Relaxed structures from a DFT study of the reaction GaCl(g) → GaCl* (adsorption of a growth species) on clean GaN(10-10)

They can include metastable forms and reference structures, such as a clean host or a free molecule. Learned potentials proposed many of the starting structures, and made any amorphous part.

A slab (ClGa49H16N48), relaxed in r2SCAN+rVV10 with the first 48 atoms held:
114
Lattice="12.7076 0 0 0 10.3482 0 0 0 25" pbc="T T F"
H 0 4.658 6
H 3.177 4.658 6
H 6.354 4.658 6
H 9.531 4.658 6
H 0 9.832 6
H 3.177 9.832 6
H 6.354 9.832 6
H 9.531 9.832 6
H 0 2.281 6.529
H 3.177 2.281 6.529
H 6.354 2.281 6.529
H 9.531 2.281 6.529
H 0 7.455 6.529
H 3.177 7.455 6.529
H 6.354 7.455 6.529
H 9.531 7.455 6.529
Ga 0 0 7.483
Ga 3.177 0 7.483
Ga 6.354 0 7.483
Ga 9.531 0 7.483
N 0 1.949 7.483
N 3.177 1.949 7.483
N 6.354 1.949 7.483
N 9.531 1.949 7.483
Ga 0 5.174 7.483
Ga 3.177 5.174 7.483
Ga 6.354 5.174 7.483
Ga 9.531 5.174 7.483
N 0 7.123 7.483
N 3.177 7.123 7.483
N 6.354 7.123 7.483
N 9.531 7.123 7.483
Ga 1.589 2.587 8.4
Ga 4.765 2.587 8.4
Ga 7.942 2.587 8.4
Ga 11.119 2.587 8.4
N 1.589 4.536 8.4
N 4.765 4.536 8.4
N 7.942 4.536 8.4
N 11.119 4.536 8.4
Ga 1.589 7.761 8.4
Ga 4.765 7.761 8.4
Ga 7.942 7.761 8.4
Ga 11.119 7.761 8.4
N 1.589 9.71 8.4
N 4.765 9.71 8.4
N 7.942 9.71 8.4
N 11.119 9.71 8.4
N 1.583 1.922 10.217
N 4.765 1.924 10.218
N 7.948 1.922 10.217
N 11.119 1.924 10.221
Ga 1.588 5.141 10.246
Ga 4.765 5.144 10.237
Ga 7.943 5.141 10.246
N 1.597 7.1 10.225
N 4.765 7.098 10.218
N 7.934 7.1 10.225
N 11.119 7.097 10.224
Ga 1.587 10.301 10.243
Ga 4.765 10.301 10.243
Ga 7.944 10.301 10.243
Ga 11.119 10.304 10.246
Ga 11.119 5.134 10.251
Ga 3.17 2.582 11.089
Ga 6.361 2.581 11.089
Ga 9.533 2.587 11.107
Ga 12.706 2.587 11.107
Ga 0.005 7.758 11.112
Ga 3.194 7.762 11.136
Ga 6.337 7.762 11.136
Ga 9.526 7.758 11.112
N 3.174 9.697 11.148
N 6.356 9.697 11.148
N 0.004 4.523 11.172
N 3.187 4.519 11.171
N 6.344 4.519 11.171
N 9.526 4.523 11.172
N 9.532 9.695 11.16
N 12.706 9.695 11.16
N 0 1.904 12.997
N 3.162 1.9 12.975
N 6.369 1.9 12.975
N 9.531 1.904 12.997
N 0.003 7.077 13.006
N 3.198 7.09 13.003
N 6.333 7.09 13.003
N 9.528 7.077 13.006
Ga 0.002 5.134 13.101
Ga 9.529 5.134 13.101
Ga 3.158 5.161 13.057
Ga 6.373 5.161 13.055
Ga 0.003 10.3 13.084
Ga 3.188 10.283 13.068
Ga 6.343 10.283 13.068
Ga 9.528 10.3 13.084
Ga 4.766 2.645 13.584
Ga 1.584 2.722 13.632
Ga 7.946 2.722 13.632
Ga 11.119 2.719 13.639
Ga 1.603 7.893 13.644
Ga 7.928 7.893 13.643
Ga 11.119 7.899 13.641
N 1.604 4.514 13.907
N 4.766 4.479 13.932
N 7.926 4.514 13.907
N 11.119 4.51 13.899
Ga 4.765 7.872 13.882
N 1.592 9.688 13.877
N 4.765 9.716 13.868
N 7.939 9.687 13.877
N 11.119 9.691 13.886
Ga 4.781 4.529 15.985
Cl 4.767 7.061 16.02

A slab (ClGa49H16N48), relaxed in r2SCAN+rVV10 with the first 48 atoms held:
114
Lattice="12.7076 0 0 0 10.3482 0 0 0 25" pbc="T T F"
H 0 4.658 6
H 3.177 4.658 6
H 6.354 4.658 6
H 9.531 4.658 6
H 0 9.832 6
H 3.177 9.832 6
H 6.354 9.832 6
H 9.531 9.832 6
H 0 2.281 6.529
H 3.177 2.281 6.529
H 6.354 2.281 6.529
H 9.531 2.281 6.529
H 0 7.455 6.529
H 3.177 7.455 6.529
H 6.354 7.455 6.529
H 9.531 7.455 6.529
Ga 0 0 7.483
Ga 3.177 0 7.483
Ga 6.354 0 7.483
Ga 9.531 0 7.483
N 0 1.949 7.483
N 3.177 1.949 7.483
N 6.354 1.949 7.483
N 9.531 1.949 7.483
Ga 0 5.174 7.483
Ga 3.177 5.174 7.483
Ga 6.354 5.174 7.483
Ga 9.531 5.174 7.483
N 0 7.123 7.483
N 3.177 7.123 7.483
N 6.354 7.123 7.483
N 9.531 7.123 7.483
Ga 1.589 2.587 8.4
Ga 4.765 2.587 8.4
Ga 7.942 2.587 8.4
Ga 11.119 2.587 8.4
N 1.589 4.536 8.4
N 4.765 4.536 8.4
N 7.942 4.536 8.4
N 11.119 4.536 8.4
Ga 1.589 7.761 8.4
Ga 4.765 7.761 8.4
Ga 7.942 7.761 8.4
Ga 11.119 7.761 8.4
N 1.589 9.71 8.4
N 4.765 9.71 8.4
N 7.942 9.71 8.4
N 11.119 9.71 8.4
N 1.588 1.923 10.223
N 4.766 1.921 10.219
N 7.943 1.923 10.223
N 11.119 1.925 10.223
Ga 1.584 5.142 10.238
Ga 4.765 5.146 10.228
Ga 7.947 5.142 10.238
Ga 11.119 5.134 10.249
N 1.599 7.102 10.223
N 4.765 7.1 10.216
N 7.932 7.102 10.223
N 11.119 7.097 10.221
Ga 1.59 10.302 10.248
Ga 4.765 10.303 10.245
Ga 7.94 10.302 10.248
Ga 11.119 10.305 10.247
Ga 0.001 2.587 11.109
Ga 3.179 2.565 11.108
Ga 6.352 2.565 11.107
Ga 9.53 2.587 11.109
N 3.187 4.505 11.148
N 6.344 4.506 11.147
Ga 0.005 7.758 11.107
Ga 3.198 7.774 11.136
Ga 6.333 7.774 11.136
Ga 9.526 7.758 11.107
N 0.004 4.524 11.169
N 9.526 4.524 11.169
N 0 9.695 11.161
N 3.18 9.709 11.164
N 6.351 9.709 11.164
N 9.531 9.695 11.161
N 0.004 1.905 13.001
N 3.189 1.903 13.015
N 6.341 1.903 13.015
N 9.526 1.905 13.001
Ga 3.13 5.164 12.992
Ga 6.401 5.163 12.992
N 3.183 7.089 12.979
N 6.348 7.089 12.979
N 9.535 7.077 12.999
N 12.704 7.077 12.999
Ga 9.532 5.134 13.096
Ga 12.706 5.134 13.096
Ga 0.005 10.302 13.086
Ga 3.209 10.266 13.105
Ga 6.322 10.266 13.105
Ga 9.525 10.302 13.086
Ga 1.591 2.718 13.644
Ga 7.939 2.718 13.644
Ga 11.119 2.717 13.641
Ga 1.597 7.894 13.625
Ga 7.934 7.894 13.624
Ga 11.119 7.904 13.637
Ga 4.765 2.695 13.672
N 1.607 4.516 13.892
N 4.765 4.542 13.904
N 7.924 4.516 13.892
N 11.119 4.508 13.897
N 4.765 9.638 13.918
N 1.591 9.686 13.883
N 7.94 9.686 13.883
N 11.119 9.695 13.886
Ga 4.765 7.782 13.993
Ga 4.767 5.736 15.482
Cl 4.773 4.424 17.199
